Relaxed point defects in Te2PoSeZn4 (I-4)

Each is one defect in a periodic cell, named by the atoms that it adds and removes. Nearby atoms may have rearranged, and its site needn't be the most stable one. Unless it was free, the lattice is the bulk crystal's, which may come from another functional.

Zn in place of one Po atom (Po5Se6Te12Zn25, charge +2), relaxed in r2SCAN:
48
Lattice="3.0278 -9.0835 -6.0466 3.0278 9.0835 -6.0466 9.0835 -3.0278 6.0466" pbc="T T T"
Te 6.014 -3.021 -9.108
Zn 7.813 -1.629 -7.85
Zn 4.33 1.561 -7.789
Zn 4.449 -4.629 -7.642
Zn 5.537 -0.498 -6.502
Te 9.044 2.993 -6.073
Po 6.057 -6.064 -6.049
Te 9.018 -2.976 -6.002
Te 3.063 2.973 -6.018
Zn 4.579 -7.698 -4.499
Zn 13.578 -4.4 -4.523
Zn 10.645 -1.55 -4.493
Zn 4.621 4.446 -4.494
Zn 7.494 -4.467 -4.44
Zn 4.416 -1.766 -4.287
Zn 7.774 1.887 -4.133
Se 12.088 -3.038 -3.058
Se 6.048 -9.065 -3.031
Te 3.061 -6.087 -3.023
Te 9.071 -6.051 -3.025
Se 6.055 -3.019 -3.016
Te 3.055 0.038 -3.028
Te 9.075 -0.029 -2.984
Se 12.107 3.012 -3.028
Se 6.029 3.073 -2.975
Te 9.077 6.052 -3.026
Zn 10.717 -10.559 -1.629
Zn 7.483 -7.622 -1.587
Zn 4.615 -4.477 -1.575
Zn 10.663 -4.485 -1.607
Zn 1.4 -1.569 -1.616
Zn 10.734 1.552 -1.568
Zn 7.463 4.563 -1.552
Zn 7.425 -1.556 -1.531
Zn 4.673 1.551 -1.549
Po 9.117 -9.069 -0.024
Te 12.121 -6.057 -0.038
Po 9.057 -3.052 0.006
Po 3.02 -2.998 -0.008
Te 6.051 0.005 0.036
Po 9.074 3.027 -0.006
Zn 10.546 -7.477 1.619
Zn 7.586 -4.674 1.593
Zn 4.506 -1.416 1.6
Zn 10.515 -1.432 1.585
Zn 7.613 1.42 1.605
Se 9.09 0.001 3.008
Te 9.094 -3.024 6.003

Zn in place of one Po atom (Po5Se6Te12Zn25, charge -2), relaxed in r2SCAN:
48
Lattice="3.0278 -9.0835 -6.0466 3.0278 9.0835 -6.0466 9.0835 -3.0278 6.0466" pbc="T T T"
Te 6.023 -3.033 -9.092
Te 6.067 3.005 -9.041
Zn 7.097 -0.81 -7.81
Zn 5.033 0.766 -7.808
Zn 4.379 -4.556 -7.657
Po 6.057 -6.014 -6.104
Te 8.829 -2.781 -6.127
Po 12.059 -0.021 -6.055
Te 3.288 2.768 -6.07
Te 15.086 -3.02 -6.016
Po 6.036 6.011 -6.01
Zn 6.063 -0.019 -5.654
Zn 4.566 -1.478 -4.636
Zn 7.52 1.46 -4.6
Zn 4.594 -7.6 -4.508
Zn 13.501 -4.536 -4.5
Zn 7.484 -4.335 -4.492
Zn 10.555 -1.673 -4.466
Zn 4.555 4.353 -4.399
Se 6.055 -9.014 -3.076
Te 9.061 -6.014 -3.097
Se 12.092 -3.097 -3.071
Se 5.99 -3.025 -3.021
Te 2.957 -0.034 -2.969
Te 9.148 -0.019 -2.958
Se 6.103 3.027 -2.994
Se 12.106 2.986 -2.953
Te 9.055 6.065 -3.003
Zn 10.69 -10.534 -1.606
Zn 7.465 -7.559 -1.623
Zn 4.697 -4.52 -1.569
Zn 10.691 -4.525 -1.602
Zn 7.453 -1.597 -1.628
Zn 4.639 1.562 -1.645
Zn 1.386 -1.562 -1.517
Zn 10.852 1.361 -1.494
Zn 7.294 4.627 -1.54
Po 9.054 2.988 -0.11
Te 12.017 -6.116 0.018
Te 6.126 -6.037 0.041
Po 9.095 -3.019 0.019
Te 6.035 -0.019 -0.026
Zn 7.596 1.424 1.545
Zn 10.51 -7.521 1.626
Zn 7.642 -4.645 1.642
Zn 4.473 -1.406 1.578
Zn 10.629 -1.397 1.579
Se 9.069 0.004 2.979

Zn in place of one Po atom (Po5Se6Te12Zn25, charge -4), relaxed in r2SCAN:
48
Lattice="3.0278 -9.0835 -6.0466 3.0278 9.0835 -6.0466 9.0835 -3.0278 6.0466" pbc="T T T"
Te 6.031 -2.962 -9
Te 6.009 3.04 -9.046
Zn 4.373 -4.504 -7.624
Zn 7.676 -1.103 -7.424
Zn 4.448 1.33 -7.395
Zn 5.982 -0.001 -6.368
Te 9.017 -3.075 -6.08
Po 6.052 6 -6.064
Po 5.983 -6.055 -6.022
Te 3.097 -2.924 -5.984
Po 12.078 -0.026 -6.042
Te 9.013 2.847 -5.96
Zn 5.228 -1.3 -4.578
Zn 6.937 1.22 -4.617
Zn 10.544 -1.695 -4.48
Zn 4.528 -7.67 -4.392
Zn 7.538 -4.475 -4.432
Zn 13.528 -4.46 -4.4
Zn 4.458 4.484 -4.372
Se 6.158 -9.084 -3.141
Se 12.043 -3.005 -3.08
Te 3.04 -0.026 -3.07
Te 9.048 0.005 -3.105
Te 9.07 6.015 -3.071
Te 9.11 -6.083 -3.009
Se 12.112 3.006 -3.033
Se 5.967 3.061 -3.003
Se 6.123 -3.132 -2.932
Zn 10.656 1.506 -1.655
Zn 10.65 -10.586 -1.59
Zn 7.439 -7.614 -1.602
Zn 4.726 -4.629 -1.556
Zn 10.775 -4.503 -1.602
Zn 7.579 -1.61 -1.631
Zn 1.441 -1.536 -1.619
Zn 4.558 1.587 -1.615
Zn 7.378 4.491 -1.6
Te 6.101 -0.004 -0.094
Po 9.129 -3.046 0.032
Te 12.035 0.076 0.027
Po 9.063 3.034 -0.042
Te 12.082 6.022 0.013
Zn 10.624 -7.44 1.516
Zn 7.586 -4.743 1.499
Zn 4.538 -1.41 1.479
Zn 10.575 -1.383 1.638
Zn 7.604 1.402 1.562
Se 9.039 -0.002 3.048

Zn in place of one Po atom (Po5Se6Te12Zn25, charge +1, atomic moments summing to 0.5 μB), relaxed in r2SCAN:
48
Lattice="3.0278 -9.0835 -6.0466 3.0278 9.0835 -6.0466 9.0835 -3.0278 6.0466" pbc="T T T"
Te 5.989 -3.023 -9.121
Zn 7.673 -1.501 -7.834
Zn 4.56 1.379 -7.76
Zn 4.395 -4.585 -7.635
Zn 5.7 -0.334 -6.27
Po 6.05 -6.033 -6.072
Te 3.114 2.902 -6.079
Te 3.058 -2.979 -6.049
Te 8.963 -2.938 -6.046
Te 9.024 2.961 -6.049
Po 6.025 6.064 -6.047
Zn 4.575 -7.65 -4.517
Zn 13.525 -4.408 -4.505
Zn 10.632 -1.57 -4.518
Zn 4.565 4.42 -4.5
Zn 7.49 -4.446 -4.43
Zn 4.687 -1.609 -4.403
Zn 7.739 1.836 -4.121
Se 6.032 -9.05 -3.056
Te 3.044 -6.044 -3.069
Se 12.063 -3.018 -3.07
Te 9.07 -6.05 -3.03
Se 6.05 -3.073 -2.961
Te 9.069 -0.057 -2.975
Te 3.045 -0.016 -3.035
Se 5.996 3.05 -2.977
Se 12.09 3.006 -3.019
Te 9.06 6.052 -3.025
Zn 10.715 -10.559 -1.625
Zn 7.473 -7.626 -1.6
Zn 4.598 -4.515 -1.569
Zn 10.686 -4.494 -1.605
Zn 1.392 -1.558 -1.612
Zn 4.615 1.518 -1.561
Zn 10.748 1.506 -1.566
Zn 7.423 4.563 -1.564
Zn 7.429 -1.606 -1.522
Po 9.111 -9.059 -0.027
Po 9.071 -3.063 0.032
Te 6.044 -0.008 0.022
Po 9.058 3.013 -0.032
Zn 10.559 -7.423 1.581
Zn 7.576 -4.681 1.599
Zn 4.486 -1.42 1.587
Zn 10.567 -1.429 1.59
Zn 7.604 1.409 1.599
Se 9.092 -0.007 2.998
Te 9.075 -3.03 6.024

Zn in place of one Po atom (Po5Se6Te12Zn25, charge -1, atomic moments summing to 0.5 μB), relaxed in r2SCAN:
48
Lattice="3.0278 -9.0835 -6.0466 3.0278 9.0835 -6.0466 9.0835 -3.0278 6.0466" pbc="T T T"
Te 6.002 -3.065 -9.165
Zn 7.025 -0.913 -7.898
Zn 5.032 0.86 -7.898
Zn 4.393 -4.552 -7.66
Po 6.07 -5.989 -6.091
Te 8.831 -2.769 -6.134
Te 3.272 2.743 -6.118
Te 3.063 -2.985 -6.019
Te 15.103 -3.02 -6.044
Te 9.035 2.953 -5.986
Po 6.028 6.026 -6.031
Zn 6.058 0.005 -5.715
Zn 4.609 -7.603 -4.531
Zn 13.489 -4.525 -4.546
Zn 7.532 -4.345 -4.479
Zn 10.582 -1.639 -4.507
Zn 4.56 4.334 -4.473
Zn 4.682 -1.512 -4.418
Zn 7.423 1.485 -4.387
Se 6.004 -9.038 -3.064
Te 3.053 -6.046 -3.053
Te 9.068 -6.022 -3.053
Se 12.098 -3.079 -3.095
Se 6.044 -3.052 -2.96
Te 2.997 -0.015 -2.967
Te 9.128 -0.042 -2.957
Se 12.104 2.975 -2.984
Se 6.057 3.051 -2.966
Te 9.05 6.054 -3.015
Zn 10.701 -10.543 -1.627
Zn 7.428 -7.584 -1.613
Zn 10.71 -4.5 -1.592
Zn 1.377 -1.57 -1.557
Zn 7.477 -1.59 -1.555
Zn 4.638 1.564 -1.591
Zn 4.661 -4.538 -1.549
Zn 10.838 1.375 -1.519
Zn 7.316 4.642 -1.53
Po 9.036 2.977 -0.12
Po 9.073 -9.066 -0.03
Te 6.032 -0.017 0.009
Po 9.078 -3.065 0.054
Zn 10.56 -7.45 1.572
Zn 7.578 -4.711 1.627
Zn 4.451 -1.412 1.596
Zn 10.625 -1.405 1.567
Zn 7.598 1.428 1.573
Se 9.09 0.003 2.98

Zn in place of one Po atom (Po5Se6Te12Zn25, charge -3, atomic moments summing to 0.5 μB), relaxed in r2SCAN:
48
Lattice="3.0278 -9.0835 -6.0466 3.0278 9.0835 -6.0466 9.0835 -3.0278 6.0466" pbc="T T T"
Te 6.09 -2.977 -9.042
Te 5.994 2.993 -9.032
Zn 4.416 -4.462 -7.624
Zn 7.734 -1.091 -7.478
Zn 4.347 1.169 -7.481
Zn 6.004 -0.013 -6.412
Te 9.035 -3.067 -6.136
Po 6.052 6 -6.072
Po 6.007 -6.006 -6.014
Te 15.106 -3.05 -6.037
Te 3.166 -2.853 -5.97
Te 8.938 2.827 -5.982
Zn 10.58 -1.686 -4.554
Zn 7.059 0.935 -4.487
Zn 4.542 -7.65 -4.423
Zn 13.561 -4.492 -4.423
Zn 7.525 -4.384 -4.431
Zn 5.048 -0.981 -4.432
Zn 4.508 4.424 -4.416
Se 6.163 -9.063 -3.155
Se 12.01 -3.066 -3.13
Se 6.013 2.966 -3.063
Te 9.07 6.012 -3.062
Te 9.077 -6.037 -3.008
Se 6.061 -3.023 -2.989
Te 9.12 -0.079 -3.033
Te 2.964 0.054 -2.975
Se 12.114 2.987 -3.045
Zn 10.656 -10.57 -1.596
Zn 7.43 -7.59 -1.6
Zn 4.713 -4.597 -1.609
Zn 10.745 -4.512 -1.573
Zn 1.393 -1.576 -1.591
Zn 7.538 -1.64 -1.584
Zn 10.698 1.518 -1.614
Zn 4.591 1.623 -1.573
Zn 7.38 4.446 -1.648
Te 6.1 0.005 -0.063
Po 9.083 -9.059 -0.004
Te 12.065 0 0.001
Po 9.065 3.024 -0.048
Po 9.089 -3.083 0.07
Zn 10.699 -7.423 1.531
Zn 7.526 -4.786 1.519
Zn 4.539 -1.427 1.491
Zn 10.524 -1.351 1.63
Zn 7.592 1.436 1.587
Se 9.038 0.044 3.063
